Relaxed structures from a DFT study of the gas-phase reaction CoCp(CO) + SiH(OSiH3)3 → CoH(Si(OSiH3)3)Cp(CO); second reactant: a molecular model of a hydride, surface modeled: silica

They can include metastable forms and fragments. Learned potentials proposed many of the starting structures.

A free molecule (6 C, 1 Co, 15 H, 4 O and 4 Si atoms, singlet), relaxed in ωB97X-D3(BJ):
30
pbc="F F F"
Co 0.889 0.854 1.016
C 0.492 -0.947 1.956
H -0.135 -1.749 1.567
C 1.89 -0.8 1.764
H 2.537 -1.466 1.195
C 2.308 0.388 2.462
H 3.325 0.777 2.492
C 1.176 0.965 3.088
H 1.158 1.881 3.678
C 0.044 0.163 2.744
H -0.989 0.359 3.026
C 1.867 1.591 -0.228
O 2.507 2.078 -1.038
H -0.142 1.88 0.806
Si -0.908 1.461 -3.26
H 0.268 0.719 -3.79
H -2.145 0.726 -3.631
H -0.939 2.818 -3.858
O -0.791 1.63 -1.63
Si -0.675 0.494 -0.452
O -0.419 -0.924 -1.278
Si 0.882 -1.829 -1.683
H 1.158 -2.833 -0.621
H 0.585 -2.538 -2.951
H 2.094 -0.987 -1.86
O -2.151 0.273 0.228
Si -3.22 -0.965 0.083
H -4.41 -0.628 0.904
H -2.623 -2.226 0.6
H -3.632 -1.167 -1.328

The reactants' complex (6 C, 1 Co, 15 H, 4 O and 4 Si atoms, triplet), relaxed in ωB97X-D3(BJ):
30
pbc="F F F"
Co 0.319 0.289 1.377
C 0.362 -1.939 1.531
H -0.273 -2.583 0.92
C 1.652 -1.448 1.166
H 2.21 -1.71 0.266
C 2.134 -0.66 2.259
H 3.102 -0.16 2.31
C 1.15 -0.671 3.28
H 1.22 -0.157 4.239
C 0.051 -1.46 2.829
H -0.867 -1.66 3.382
C -0.729 1.565 2.179
O -1.324 2.281 2.842
Si -2.523 0.044 -0.249
H -3.29 -0.357 -1.457
H -2.894 1.422 0.143
H -2.794 -0.905 0.853
O -0.913 0.018 -0.63
Si 0.039 -0.559 -1.836
H 0.321 -1.988 -1.664
O -0.722 -0.364 -3.254
Si -1.533 0.844 -4.025
H -2.733 0.267 -4.674
H -1.946 1.875 -3.035
H -0.652 1.464 -5.043
O 1.402 0.322 -1.802
Si 2.148 1.302 -0.717
H 3.393 0.687 -0.214
H 1.235 1.659 0.424
H 2.457 2.582 -1.4
